Relaxed surfaces of RuPdSbTe3 (P21)

Miller indices refer to the conventional cell with roughly a = 6.5 Å, b = 6.5 Å, c = 6.5 Å, beta = 90.1°. A slab's termination, or an adsorbate's site, needn't be the most stable one. Unless it was free, the lattice is the bulk crystal's, which may come from another functional.

A (001) slab with NH3 added as an adsorbate (H3NPd4Ru4Sb4Te12), relaxed in r2SCAN with the first 12 atoms held:
28
Lattice="6.5199 0 0 0 6.5577 0 0 0 25.9003" pbc="T T F"
Te 0.921 4.129 6.043
Te 4.261 5.606 6.006
Pd 3.31 3.274 6.979
Ru 6.506 6.454 7.002
Sb 5.742 2.364 7.495
Te 2.463 0.725 7.568
Te 5.636 5.747 9.237
Sb 2.365 4.126 9.341
Pd 6.449 3.252 10.028
Ru 3.23 6.496 10.053
Te 4.008 2.375 10.847
Te 0.826 0.735 10.932
Te 0.747 4.093 12.533
Te 4.08 5.731 12.48
Ru 6.49 6.529 13.347
Pd 3.19 3.207 13.363
Sb 5.63 2.347 14.05
Te 2.391 0.715 14.187
Te 5.704 5.753 15.803
Sb 2.434 4.087 15.86
Pd 0.006 3.215 16.428
Ru 3.23 6.522 16.505
Te 0.919 0.878 17.433
Te 4.122 2.39 17.377
N 3.766 5.85 18.546
H 3.749 4.834 18.63
H 4.701 6.155 18.805
H 3.122 6.228 19.234
